Relaxed point defects in K2SnO2 (P212121)

Each is one defect in a periodic cell, named by the atoms that it adds and removes. Nearby atoms may have rearranged, and its site needn't be the most stable one. Unless it was free, the lattice is the bulk crystal's, which may come from another functional.

K in place of one O atom (K33O31Sn16, charge +3), loosely relaxed in r2SCAN:
80
Lattice="0 10.8011 -7.2263 0 -10.8011 -7.2263 -11.1467 0 -7.2263" pbc="T T T"
O -10.585 -2.261 -18.423
K -9.716 0.172 -17.255
Sn -9.713 -3.376 -16.934
K -9.803 3.858 -16.86
O -9.689 -1.893 -15.596
O -4.148 -1.922 -15.603
Sn -7.075 2.039 -15.515
K -6.944 -1.744 -15.421
K -6.921 -5.126 -15.314
O -9.102 2.16 -14.978
O -3.308 2.091 -14.909
O -6.221 3.226 -14.041
K -9.763 -0.091 -13.768
K -4.293 -0.169 -13.619
K -9.726 -3.577 -13.469
Sn -9.889 3.368 -13.489
Sn -4.219 3.351 -13.498
K -4.19 -3.559 -13.444
O -6.969 -3.39 -13.264
K -9.722 6.971 -13.323
O -6.971 7.346 -13.271
K -10.027 10.003 -13.222
Sn -9.895 -7.219 -13.107
O -9.593 -9.086 -12.648
K -1.527 1.719 -11.953
O -9.82 2.031 -12.006
O -4.234 1.997 -12.021
K -6.878 -9.035 -11.834
Sn -1.448 -2.096 -11.764
Sn -6.99 -2.041 -11.784
K -6.974 1.799 -11.815
Sn -6.976 8.743 -11.829
K -6.885 5.237 -11.659
K -1.432 5.333 -11.701
K -6.856 -5.486 -11.617
O -4.975 -2.157 -11.284
O -4.956 8.714 -11.328
O -10.564 -2.536 -11.231
K -9.99 -0.127 -10.633
O -2.217 -3.356 -10.341
O -7.711 -3.277 -10.264
O -7.727 7.492 -10.336
O -2.225 7.479 -10.344
K -4.044 3.906 -10.15
K -4.076 0.066 -10.13
K -4.189 -10.612 -9.981
K -9.768 3.766 -9.986
K -4.211 -7.18 -9.775
Sn -4.221 -3.371 -9.771
O -1.38 3.389 -9.795
Sn -4.231 7.485 -9.811
O -7.119 -7.381 -9.737
O -1.385 -7.317 -9.687
Sn -9.646 -3.265 -9.543
O -6.82 3.32 -9.51
O -9.582 -1.539 -8.461
O -4.12 -1.943 -8.362
Sn -1.63 2.08 -8.304
Sn -1.33 -8.68 -8.248
K -6.834 -1.759 -8.151
K -1.391 -1.767 -8.227
K -1.429 9.058 -8.235
K -6.942 -5.228 -8.079
K -1.51 -5.123 -8.134
K -9.092 1.029 -8.055
Sn -6.021 2.181 -8.086
K -1.482 5.629 -8.083
O -3.79 2.525 -7.876
O -0.535 -7.341 -6.76
O -0.783 3.221 -6.808
O -6.126 3.545 -6.569
K -4.072 -0.247 -6.283
K -4.188 -3.632 -6.229
O -1.425 -3.4 -6.096
O -1.317 7.433 -6.082
Sn -4.1 3.566 -6.026
O -4.137 1.997 -4.801
Sn -1.372 -2.119 -4.57
K -1.425 1.786 -4.58
K -1.387 5.27 -4.466

K in place of one O atom (K33O31Sn16, charge -1), loosely relaxed in r2SCAN:
80
Lattice="0 10.8011 -7.2263 0 -10.8011 -7.2263 -11.1467 0 -7.2263" pbc="T T T"
O -9.981 1.769 -19.708
O -10.452 -2.219 -18.493
K -9.829 3.594 -17.278
K -9.808 0.218 -17.168
Sn -9.654 -3.4 -16.985
O -9.669 -1.95 -15.601
O -4.086 -1.946 -15.569
Sn -7.061 2.08 -15.498
K -6.904 -1.774 -15.382
K -7.09 -5.331 -15.263
O -9.101 2.154 -15.012
O -3.745 2.29 -15.047
O -6.39 3.312 -13.971
K -9.833 -0.138 -13.71
Sn -10.079 -7.218 -13.568
K -4.173 -0.078 -13.644
K -4.125 -3.67 -13.463
Sn -4.343 3.471 -13.46
K -9.737 7.029 -13.454
K -9.738 -3.628 -13.392
Sn -9.764 3.348 -13.45
O -6.858 -3.461 -13.296
O -6.952 7.484 -13.236
K -9.268 10.054 -12.967
K -7.095 -8.845 -12.027
O -9.799 1.917 -12.034
O -4.239 2.046 -12.047
Sn -6.842 -2.021 -11.905
Sn -1.318 -2.04 -11.84
K -6.923 1.801 -11.822
K -1.475 1.771 -11.829
K -7.061 -5.51 -11.671
K -6.94 5.219 -11.7
K -1.477 5.224 -11.708
Sn -6.75 8.719 -11.661
O -4.839 -2.114 -11.368
O -4.745 8.51 -11.285
O -10.469 -2.193 -11.242
O -2.108 -3.269 -10.367
K -9.205 -0.052 -10.443
O -7.67 -3.131 -10.332
O -7.609 7.457 -10.251
O -2.036 7.509 -10.253
K -4.234 -10.602 -9.987
K -4.35 -7.068 -9.974
K -4.1 0.181 -10.02
Sn -4.126 -3.354 -9.855
K -9.788 3.68 -9.944
O -7.111 3.452 -9.766
O -7.101 -7.333 -9.722
O -1.664 -7.138 -9.72
Sn -9.652 -3.298 -9.695
O -1.416 3.409 -9.67
K -4.295 3.516 -9.743
Sn -4.038 7.382 -9.709
O -4.082 -1.989 -8.39
O -9.632 -1.799 -8.313
Sn -6.999 1.997 -8.317
Sn -1.697 -8.453 -8.206
K -1.369 -1.75 -8.214
K -6.827 -1.686 -8.189
Sn -1.33 2.039 -8.213
K -1.355 9.086 -8.183
K -6.984 -5.191 -8.071
K -1.333 -5.074 -8.098
K -1.381 5.555 -8.104
K -10.21 0.732 -7.802
O -3.298 2.066 -7.635
O -6.031 3.278 -6.912
O -0.633 3.297 -6.712
O -1.216 -7.295 -6.554
K -4.198 -0.15 -6.412
K -4.107 -3.639 -6.266
Sn -4.115 3.33 -6.212
O -1.302 7.404 -6.092
O -1.373 -3.308 -6.033
O -4.269 1.937 -4.766
Sn -1.342 -2.01 -4.513
K -1.427 1.816 -4.519
K -1.398 5.257 -4.52

K in place of one O atom (K33O31Sn16, charge +2, atomic moments summing to 0.5 μB), loosely relaxed in r2SCAN:
80
Lattice="0 10.8011 -7.2263 0 -10.8011 -7.2263 -11.1467 0 -7.2263" pbc="T T T"
K -11.073 -0.197 -20.886
O -9.681 1.659 -19.581
O -10.542 -2.085 -18.511
K -9.702 0.179 -17.256
K -9.778 3.677 -17.117
Sn -9.712 -3.319 -17.032
O -4.126 -1.979 -15.612
O -9.663 -1.923 -15.602
Sn -7.021 2.1 -15.49
K -6.942 -5.022 -15.356
K -6.939 -1.688 -15.416
O -3.448 2.147 -14.961
O -9.04 2.204 -14.982
O -6.238 3.317 -13.996
K -9.789 -0.082 -13.687
K -4.28 -0.152 -13.621
Sn -9.757 -7.53 -13.527
Sn -9.806 3.425 -13.488
Sn -4.228 3.386 -13.467
K -9.702 -3.555 -13.414
K -4.167 -3.6 -13.448
K -9.734 7.249 -13.407
O -6.92 -3.353 -13.292
O -6.933 7.559 -13.304
O -9.801 2.047 -12.029
O -4.256 2.004 -12.008
K -7.01 1.834 -11.854
K -6.858 -8.894 -11.773
Sn -6.943 -1.996 -11.829
K -1.542 1.868 -11.807
K -6.939 5.304 -11.784
K -6.879 -5.472 -11.686
Sn -1.46 -2.085 -11.699
K -1.379 5.255 -11.724
Sn -6.817 8.761 -11.693
O -4.807 8.582 -11.314
O -10.529 -2.155 -11.223
O -4.946 -2.161 -11.244
O -7.769 -3.245 -10.37
O -2.135 7.448 -10.382
O -2.137 -3.428 -10.304
O -7.672 7.493 -10.307
K -9.749 0.162 -10.191
K -4.188 -10.649 -10.018
K -4.105 0.165 -10.014
K -9.845 3.776 -9.991
K -4.228 -7.125 -9.873
K -4.192 3.682 -9.863
O -1.469 -7.287 -9.753
Sn -4.144 -3.398 -9.773
Sn -4.13 7.378 -9.79
O -7.058 -7.303 -9.709
Sn -9.718 -3.237 -9.666
O -1.402 3.446 -9.726
O -7.058 3.595 -9.733
Sn -1.485 -8.709 -8.371
O -4.043 -1.961 -8.372
K -6.724 -1.889 -8.38
K -1.475 8.938 -8.355
O -9.639 -1.713 -8.298
Sn -1.417 2.056 -8.272
K -1.322 -1.767 -8.207
Sn -7.1 2.357 -8.213
K -7.048 -5.207 -8.052
K -1.399 -5.178 -8.111
K -1.398 5.584 -8.084
O -3.449 2.148 -7.755
O -0.599 -7.614 -6.804
O -0.677 3.283 -6.774
O -6.159 3.445 -6.776
K -8.353 -0.209 -6.576
K -4.03 -0.185 -6.359
K -4.114 -3.64 -6.243
Sn -4.122 3.402 -6.242
O -1.295 -3.42 -6.077
O -1.362 7.504 -6.072
O -4.209 2 -4.809
Sn -1.372 -2.063 -4.607
K -1.411 1.778 -4.643
K -1.391 5.231 -4.578

K in place of one O atom (K33O31Sn16, charge -2, atomic moments summing to 0.5 μB), relaxed in r2SCAN:
80
Lattice="0 10.8011 -7.2263 0 -10.8011 -7.2263 -11.1467 0 -7.2263" pbc="T T T"
O -9.767 1.652 -19.632
O -10.37 -2.216 -18.565
K -9.764 3.597 -17.348
K -9.778 0.212 -17.234
Sn -9.608 -3.409 -17.043
O -9.645 -1.996 -15.632
O -4.104 -1.983 -15.58
Sn -7.121 2.029 -15.49
K -6.893 -1.717 -15.382
K -6.909 -5.128 -15.321
K -6.939 5.522 -15.237
O -9.23 2.123 -15.135
O -4.124 2.263 -15.123
O -6.7 3.177 -13.876
K -9.801 -0.139 -13.738
K -4.232 -0.046 -13.653
Sn -9.593 -7.382 -13.622
Sn -9.789 3.329 -13.551
K -9.722 7.014 -13.501
K -9.685 -3.684 -13.437
K -4.105 -3.63 -13.447
Sn -4.435 3.497 -13.407
O -6.851 -3.382 -13.274
O -6.979 7.542 -13.238
K -9.062 10.003 -13.091
O -9.752 1.96 -12.076
K -1.397 1.945 -11.961
O -4.266 2.014 -12.008
K -6.933 -8.907 -11.897
Sn -1.249 -2.027 -11.883
Sn -6.871 -1.993 -11.838
K -6.913 -5.526 -11.707
K -6.971 1.789 -11.681
K -7.013 5.183 -11.742
K -1.383 5.258 -11.727
Sn -6.671 8.724 -11.637
O -10.368 -2.284 -11.302
O -4.845 -2.057 -11.339
O -4.668 8.461 -11.326
O -2.06 -3.209 -10.389
K -9.434 -0.027 -10.408
O -7.623 -3.193 -10.294
O -1.98 7.511 -10.274
O -7.549 7.457 -10.242
K -4.193 -10.587 -9.966
K -4.365 -7.044 -10.021
K -4.086 0.237 -9.983
K -9.925 3.661 -9.959
Sn -4.083 -3.324 -9.871
K -4.306 3.581 -9.78
O -7.072 -7.344 -9.704
Sn -9.62 -3.327 -9.696
O -1.381 3.421 -9.711
O -7.164 3.518 -9.654
Sn -3.972 7.352 -9.731
O -1.704 -7.214 -9.647
O -4.07 -1.971 -8.396
O -9.628 -1.81 -8.33
Sn -1.334 1.98 -8.304
K -1.318 -1.773 -8.185
K -6.8 -1.696 -8.205
K -1.393 9.061 -8.198
K -1.323 5.508 -8.095
Sn -1.994 -8.408 -8.029
K -1.24 -5.136 -8.041
Sn -7.29 2.349 -7.992
O -3.341 2.022 -7.762
K -10.53 0.676 -7.662
O -5.887 3.49 -6.898
O -0.689 3.178 -6.74
O -2.306 -7.01 -6.535
K -4.044 -0.21 -6.35
K -4.024 -3.717 -6.28
Sn -3.963 3.322 -6.259
O -1.269 7.364 -6.086
O -1.301 -3.347 -6.028
O -4.195 1.934 -4.819
Sn -1.253 -1.979 -4.539
K -1.398 1.76 -4.464
K -1.415 5.227 -4.469

K in place of one Sn atom (K33O32Sn15, charge -1), loosely relaxed in r2SCAN:
80
Lattice="0 10.8011 -7.2263 0 -10.8011 -7.2263 -11.1467 0 -7.2263" pbc="T T T"
O -9.741 1.815 -18.959
O -10.502 -2.282 -18.447
K -9.733 0.081 -17.116
K -9.802 3.548 -17.06
Sn -9.661 -3.454 -16.969
O -4.105 -1.953 -15.592
O -9.669 -2.069 -15.518
Sn -7.011 2.061 -15.452
K -6.919 -1.767 -15.425
O -3.608 2.157 -15.015
O -9.026 2.126 -14.892
O -6.302 3.273 -13.934
K -9.597 -7.357 -13.61
K -9.775 -0.171 -13.581
K -4.135 -0.136 -13.606
K -9.765 10.759 -13.576
K -4.109 -3.616 -13.457
Sn -4.249 3.374 -13.46
K -9.747 -3.655 -13.448
Sn -9.787 3.357 -13.413
K -9.71 7.192 -13.435
O -6.924 -3.505 -13.304
O -6.903 7.406 -13.301
O -9.844 1.945 -11.992
O -4.216 1.97 -12.023
Sn -6.936 -2.059 -11.9
K -7.1 -9.048 -11.815
Sn -1.334 -2.07 -11.818
K -6.992 1.749 -11.826
K -1.252 1.809 -11.826
K -1.505 5.168 -11.77
Sn -6.923 8.762 -11.823
K -6.941 5.207 -11.746
K -6.802 -5.548 -11.597
O -10.471 -2.156 -11.359
O -4.928 -2.123 -11.344
O -4.896 8.672 -11.306
O -2.173 -3.309 -10.372
O -7.683 -3.244 -10.37
O -7.667 7.504 -10.334
O -2.091 7.557 -10.349
K -4.198 -10.576 -9.961
K -9.815 0.132 -9.972
K -4.085 0.187 -10.023
K -4.232 -7.137 -9.883
Sn -9.709 -3.406 -9.882
K -4.184 3.612 -9.892
Sn -4.185 -3.34 -9.83
K -9.748 3.493 -9.828
Sn -4.103 7.463 -9.818
O -7.01 -7.324 -9.65
O -1.495 -7.343 -9.716
O -6.953 3.491 -9.747
O -1.473 3.463 -9.656
O -9.74 -2.075 -8.392
O -4.117 -1.953 -8.387
Sn -6.84 1.987 -8.379
K -1.545 -5.16 -8.16
K -1.349 -1.771 -8.242
K -6.997 -1.694 -8.216
Sn -1.439 2.086 -8.204
K -6.796 5.597 -8.178
K -1.337 9.087 -8.191
Sn -1.52 -8.615 -8.135
O -8.796 1.703 -8.085
K -1.359 5.612 -8.12
K -7.004 -5.216 -8.045
O -3.443 2.199 -7.66
O -6.334 3.28 -6.75
O -1.078 -7.285 -6.684
O -0.657 3.323 -6.724
K -4.233 -0.123 -6.404
K -4.162 -3.605 -6.241
Sn -4.312 3.385 -6.2
O -1.339 -3.416 -6.087
O -1.331 7.381 -6.078
O -4.287 1.986 -4.764
Sn -1.346 -2.033 -4.634
K -1.462 1.79 -4.585
K -1.341 5.206 -4.497

K in place of one Sn atom (K33O32Sn15, charge -2, atomic moments summing to 0.5 μB), loosely relaxed in r2SCAN:
80
Lattice="0 10.8011 -7.2263 0 -10.8011 -7.2263 -11.1467 0 -7.2263" pbc="T T T"
O -9.781 1.707 -18.948
O -10.498 -2.225 -18.493
K -9.783 3.558 -17.153
K -9.712 0.066 -17.085
Sn -9.677 -3.464 -17.033
O -9.687 -2.088 -15.568
O -4.107 -1.945 -15.589
Sn -7.018 2.066 -15.461
K -6.933 -1.778 -15.443
K -6.894 -5.239 -15.318
O -3.709 2.124 -15.079
O -9.04 2.154 -14.907
O -6.306 3.273 -13.947
K -9.814 -7.54 -13.674
K -9.768 -0.148 -13.603
K -4.173 -0.142 -13.604
K -9.74 10.678 -13.555
Sn -4.223 3.38 -13.49
K -4.11 -3.611 -13.439
K -9.706 -3.537 -13.399
Sn -9.777 3.377 -13.413
K -9.706 7.181 -13.439
O -6.832 -3.396 -13.293
O -6.895 7.406 -13.313
O -9.831 1.954 -11.995
O -4.192 1.981 -12.041
K -7.138 -9.002 -11.865
Sn -6.902 -1.999 -11.859
Sn -1.337 -2.06 -11.832
K -6.97 1.77 -11.836
K -1.286 1.766 -11.784
K -1.395 5.183 -11.778
Sn -6.91 8.765 -11.836
K -6.96 -5.519 -11.655
K -6.923 5.221 -11.738
O -10.511 -2.147 -11.276
O -4.891 -2.073 -11.312
O -4.891 8.656 -11.304
O -2.155 -3.296 -10.364
O -7.666 7.518 -10.355
O -7.667 -3.194 -10.344
O -2.113 7.526 -10.33
K -4.24 -10.577 -9.969
K -9.799 0.119 -9.977
K -4.043 0.205 -10.017
K -4.256 -7.095 -9.916
K -4.161 3.627 -9.898
Sn -9.692 -3.406 -9.826
Sn -4.167 -3.32 -9.815
K -9.705 3.478 -9.791
O -6.936 3.494 -9.759
Sn -4.123 7.453 -9.797
O -6.997 -7.329 -9.669
O -1.508 -7.342 -9.703
O -1.455 3.464 -9.651
O -9.726 -2.039 -8.356
O -4.097 -1.933 -8.371
Sn -6.78 1.97 -8.414
Sn -1.626 -8.664 -8.167
K -1.333 -1.774 -8.238
K -6.998 -1.662 -8.204
Sn -1.403 2.09 -8.198
K -1.332 9.076 -8.202
K -6.993 -5.212 -8.062
K -1.424 -5.179 -8.11
O -8.719 1.609 -8.099
K -1.354 5.613 -8.119
O -3.403 2.183 -7.66
O -6.258 3.238 -6.788
O -0.65 3.335 -6.711
O -1.337 -7.387 -6.643
K -4.211 -0.127 -6.393
K -4.147 -3.616 -6.242
Sn -4.272 3.376 -6.2
O -1.384 -3.361 -6.075
O -1.332 7.374 -6.08
O -4.26 1.977 -4.762
Sn -1.368 -2.023 -4.587
K -1.452 1.798 -4.576
K -1.322 5.219 -4.473

Sn in place of one O atom (K32O31Sn17, charge +2), loosely relaxed in r2SCAN:
80
Lattice="0 10.8011 -7.2263 0 -10.8011 -7.2263 -11.1467 0 -7.2263" pbc="T T T"
O -10.548 -2.245 -18.461
K -9.756 0.15 -17.187
Sn -9.71 -3.377 -16.961
K -9.823 3.702 -16.972
O -9.688 -1.899 -15.611
O -4.137 -1.947 -15.579
Sn -7.051 1.972 -15.575
K -6.926 -1.776 -15.438
K -6.993 -5.218 -15.311
O -9.064 2.051 -14.986
O -3.19 2.014 -14.919
O -6.156 3.147 -14.124
K -9.805 -0.174 -13.626
K -4.216 -0.209 -13.599
K -4.177 -3.634 -13.467
K -9.733 -3.469 -13.457
Sn -9.832 3.282 -13.501
Sn -4.17 3.32 -13.521
K -9.74 6.934 -13.429
O -6.935 -3.44 -13.304
O -6.956 7.348 -13.278
K -9.843 9.939 -13.286
Sn -10.09 -6.855 -13.207
O -9.759 -8.909 -12.68
O -9.785 1.954 -12.002
O -4.183 1.979 -12.042
K -6.945 -9.048 -11.883
Sn -6.937 -2.056 -11.856
K -1.448 1.741 -11.859
K -6.952 1.773 -11.911
Sn -1.409 -2.099 -11.8
Sn -6.948 8.719 -11.808
K -6.938 -5.531 -11.656
K -6.808 5.246 -11.69
K -1.537 5.386 -11.619
O -10.512 -2.239 -11.276
O -4.927 -2.156 -11.336
O -4.934 8.662 -11.305
O -2.198 -3.313 -10.338
O -7.71 -3.246 -10.338
O -7.708 7.457 -10.331
O -2.143 7.603 -10.301
K -9.546 -0.083 -10.241
K -4.057 0.083 -10.104
K -9.669 3.836 -10.129
K -4.156 -10.651 -9.994
K -4.042 3.777 -10.045
O -7.118 -7.414 -9.767
K -4.217 -7.22 -9.791
Sn -9.714 -3.436 -9.782
Sn -4.219 -3.363 -9.808
Sn -4.148 7.469 -9.793
O -6.797 3.381 -9.691
O -1.397 3.377 -9.718
O -1.347 -7.223 -9.639
O -4.161 -1.956 -8.38
O -9.737 -2.055 -8.334
Sn -1.55 2.023 -8.251
Sn -6.343 2.054 -8.296
K -6.979 -1.754 -8.168
K -1.4 -1.72 -8.23
K -1.356 9.07 -8.185
Sn -1.218 -8.405 -8.071
K -6.951 -5.265 -8.093
K -1.516 -4.968 -8.138
K -1.436 5.573 -8.062
O -3.638 2.282 -7.815
Sn -9.442 1.815 -7.543
O -0.73 3.193 -6.749
O -6.187 3.334 -6.713
O -0.938 -7.11 -6.471
K -4.108 -0.194 -6.351
K -4.178 -3.606 -6.243
O -1.408 -3.307 -6.062
Sn -4.161 3.434 -6.144
O -1.34 7.37 -6.067
O -4.172 1.985 -4.767
Sn -1.356 -1.987 -4.56
K -1.377 1.79 -4.506
K -1.453 5.243 -4.476

Sn in place of one O atom (K32O31Sn17, charge +4), loosely relaxed in r2SCAN:
80
Lattice="0 10.8011 -7.2263 0 -10.8011 -7.2263 -11.1467 0 -7.2263" pbc="T T T"
O -10.515 -2.41 -18.402
Sn -9.791 2.639 -18.214
O -8.127 3.308 -17.252
K -9.73 -0.321 -17.002
Sn -9.657 -3.587 -16.941
K -9.902 4.636 -15.803
Sn -7.272 1.975 -15.727
O -4.14 -1.989 -15.6
O -9.692 -2.246 -15.466
K -6.921 -1.841 -15.407
K -6.877 -5.183 -15.34
O -3.396 2.057 -14.978
O -9.072 1.959 -14.8
O -6.291 3.227 -14.469
Sn -9.839 -7.073 -13.784
Sn -4.332 3.371 -13.673
K -9.805 10.652 -13.655
K -4.245 -0.227 -13.626
K -9.797 -0.371 -13.454
K -4.16 -3.612 -13.414
K -9.706 7.21 -13.422
K -9.696 -3.614 -13.281
O -6.891 -3.445 -13.262
O -6.926 7.361 -13.295
Sn -9.694 3.185 -13.219
K -6.686 -9.15 -12.065
O -4.377 2.082 -12.132
K -1.771 1.668 -12.031
Sn -6.9 -2.014 -11.855
K -7.01 1.719 -11.92
O -9.908 1.756 -11.9
Sn -1.325 -2.134 -11.802
Sn -6.966 8.718 -11.823
K -6.963 -5.495 -11.668
K -6.97 5.243 -11.689
K -1.401 5.25 -11.676
O -4.89 -2.092 -11.322
O -10.549 -1.991 -11.274
O -4.966 8.673 -11.3
O -2.163 -3.352 -10.365
O -7.705 -3.191 -10.341
O -7.699 7.465 -10.322
O -2.156 7.486 -10.341
K -4.191 0.155 -10.014
O -0.348 3.096 -9.962
K -4.415 3.672 -9.981
K -4.032 -7.198 -9.939
K -9.694 0.182 -9.908
K -9.773 3.532 -9.919
Sn -4.17 -3.348 -9.838
Sn -9.726 -3.191 -9.824
Sn -4.178 7.437 -9.828
O -1.395 -7.403 -9.676
O -7.075 3.367 -9.738
O -4.1 -1.962 -8.391
Sn -1.391 -8.806 -8.266
O -9.671 -1.888 -8.306
Sn -6.961 2.051 -8.256
K -1.349 -1.889 -8.196
K -6.907 -1.712 -8.183
Sn -1.124 1.965 -8.191
K -1.379 9.024 -8.215
K -1.54 -5.197 -8.107
K -6.791 -5.047 -8.111
O -3.126 2.427 -7.98
K -1.748 5.631 -8
O -8.961 2.225 -7.536
O -6.072 3.307 -6.877
O -0.476 3.356 -6.84
O -0.639 -7.535 -6.708
K -4.027 -0.167 -6.46
Sn -4.06 3.447 -6.339
K -4.145 -3.594 -6.209
O -1.333 7.352 -6.085
O -1.31 -3.484 -6.025
O -4.104 2.02 -4.926
Sn -1.413 -2.065 -4.606
K -1.417 1.711 -4.597
K -1.268 5.22 -4.459
K -4.116 0.115 -2.799

Sn in place of one O atom (K32O31Sn17, charge -2), loosely relaxed in r2SCAN:
80
Lattice="0 10.8011 -7.2263 0 -10.8011 -7.2263 -11.1467 0 -7.2263" pbc="T T T"
K -10.221 -0.477 -20.334
O -10.085 1.896 -18.961
O -10.671 -2.225 -18.398
K -9.672 0.182 -17.081
Sn -9.768 -3.407 -16.971
K -9.78 3.637 -17.05
O -4.161 -1.965 -15.594
O -9.709 -2.002 -15.544
K -6.954 -1.781 -15.455
Sn -6.941 2.065 -15.518
K -7.09 -5.209 -15.354
O -8.957 2.091 -14.969
O -3.537 2.182 -15.005
O -6.262 3.296 -14.001
K -4.208 -0.123 -13.664
K -9.721 -0.196 -13.635
K -9.766 -3.769 -13.5
K -4.229 -3.687 -13.484
Sn -9.648 3.346 -13.47
Sn -4.226 3.385 -13.484
K -9.76 7.127 -13.4
O -6.969 -3.418 -13.318
O -6.997 7.542 -13.329
Sn -10.03 -7.494 -13.226
O -9.79 1.924 -12.075
K -7.022 -8.917 -12.011
O -4.225 1.982 -12.05
K -6.996 -5.596 -11.764
Sn -6.973 -2.054 -11.848
K -6.97 1.824 -11.757
K -6.821 5.341 -11.831
Sn -6.997 8.839 -11.794
Sn -1.543 -2.139 -11.732
K -1.547 1.728 -11.707
K -1.403 5.209 -11.721
O -10.532 -2.398 -11.411
O -4.954 -2.197 -11.335
O -4.967 8.67 -11.301
O -7.791 7.51 -10.376
O -2.166 7.543 -10.37
O -2.264 -3.436 -10.297
O -7.724 -3.273 -10.349
K -10.017 -0.104 -10.283
K -4.123 0.135 -10.09
K -4.177 -10.595 -10
K -9.645 3.701 -10.038
K -4.181 -7.122 -9.872
Sn -9.748 -3.574 -9.88
O -6.73 3.742 -9.879
K -4.049 3.723 -9.908
Sn -4.286 -3.373 -9.757
Sn -4.175 7.451 -9.821
O -1.383 -7.389 -9.672
O -6.994 -7.331 -9.721
O -1.405 3.495 -9.651
Sn -6.448 2.26 -8.472
O -9.914 -2.253 -8.404
O -4.157 -1.915 -8.394
Sn -1.428 -8.777 -8.198
K -1.408 -1.782 -8.238
K -7.22 -1.546 -8.212
Sn -1.281 2.103 -8.217
K -1.402 9.04 -8.2
K -1.47 -5.295 -8.054
K -7.012 -5.164 -8.118
K -1.389 5.624 -8.069
Sn -8.926 1.536 -7.782
O -3.198 2.212 -7.54
O -5.879 3.609 -6.851
O -0.499 3.379 -6.773
O -0.959 -7.539 -6.579
K -4.316 -0.034 -6.485
K -4.238 -3.544 -6.259
O -1.472 -3.436 -6.134
Sn -3.991 3.457 -6.101
O -1.416 7.368 -6.024
Sn -1.377 -2.088 -4.662
O -4.238 1.99 -4.737
K -1.387 1.805 -4.622
K -1.276 5.203 -4.432

Sn in place of one O atom (K32O31Sn17, charge +1, atomic moments summing to 0.6 μB), relaxed in r2SCAN:
80
Lattice="0 10.8011 -7.2263 0 -10.8011 -7.2263 -11.1467 0 -7.2263" pbc="T T T"
O -10.563 -2.237 -18.467
K -9.708 0.154 -17.217
Sn -9.719 -3.381 -16.975
K -9.776 3.682 -17.027
O -9.687 -1.911 -15.615
O -4.14 -1.948 -15.586
Sn -7.015 2.009 -15.526
K -6.927 -1.769 -15.441
K -7.016 -5.205 -15.322
O -9.04 2.075 -14.997
O -3.464 2.164 -14.962
O -6.279 3.211 -14.011
K -9.776 -0.166 -13.643
K -4.233 -0.145 -13.632
K -4.177 -3.632 -13.467
K -9.737 -3.516 -13.468
Sn -9.743 3.307 -13.48
Sn -4.262 3.379 -13.475
K -9.727 6.955 -13.431
O -6.941 -3.423 -13.301
O -6.957 7.38 -13.288
K -9.959 9.977 -13.333
Sn -10.179 -6.92 -13.241
O -9.707 -8.922 -12.625
O -9.759 1.939 -12.013
O -4.205 1.998 -12.016
K -6.885 -8.98 -11.914
K -1.473 1.721 -11.858
Sn -1.434 -2.104 -11.792
Sn -6.949 -2.048 -11.841
K -6.962 1.753 -11.819
Sn -6.961 8.748 -11.819
K -6.928 -5.543 -11.694
K -6.857 5.229 -11.699
K -1.598 5.32 -11.653
O -10.514 -2.274 -11.288
O -4.932 -2.146 -11.331
O -4.949 8.684 -11.298
O -7.698 -3.266 -10.333
O -2.203 -3.338 -10.334
O -7.721 7.485 -10.346
O -2.162 7.575 -10.333
K -9.724 -0.057 -10.197
K -4.056 0.115 -10.077
K -9.738 3.769 -10.061
K -4.154 -10.612 -9.983
K -4.056 3.715 -9.946
K -4.2 -7.158 -9.848
Sn -9.707 -3.467 -9.794
Sn -4.225 -3.354 -9.801
Sn -4.168 7.466 -9.803
O -7.056 -7.394 -9.744
O -6.908 3.417 -9.67
O -1.347 3.385 -9.736
O -1.374 -7.306 -9.64
O -4.155 -1.942 -8.381
O -9.744 -2.086 -8.347
Sn -6.397 2.105 -8.253
K -1.386 -1.758 -8.231
K -6.994 -1.704 -8.179
Sn -1.396 2.036 -8.25
K -1.38 9.053 -8.211
Sn -1.414 -8.617 -8.136
K -6.957 -5.236 -8.087
K -1.548 -5.095 -8.128
K -1.411 5.563 -8.073
O -3.397 2.265 -7.723
Sn -9.218 1.817 -7.491
O -0.616 3.243 -6.758
O -5.989 3.46 -6.749
O -0.988 -7.279 -6.552
K -4.09 -0.145 -6.385
K -4.191 -3.581 -6.236
O -1.402 -3.366 -6.082
Sn -4.005 3.443 -6.129
O -1.339 7.373 -6.065
O -4.144 1.98 -4.764
Sn -1.357 -2.026 -4.595
K -1.355 1.78 -4.534
K -1.366 5.234 -4.454
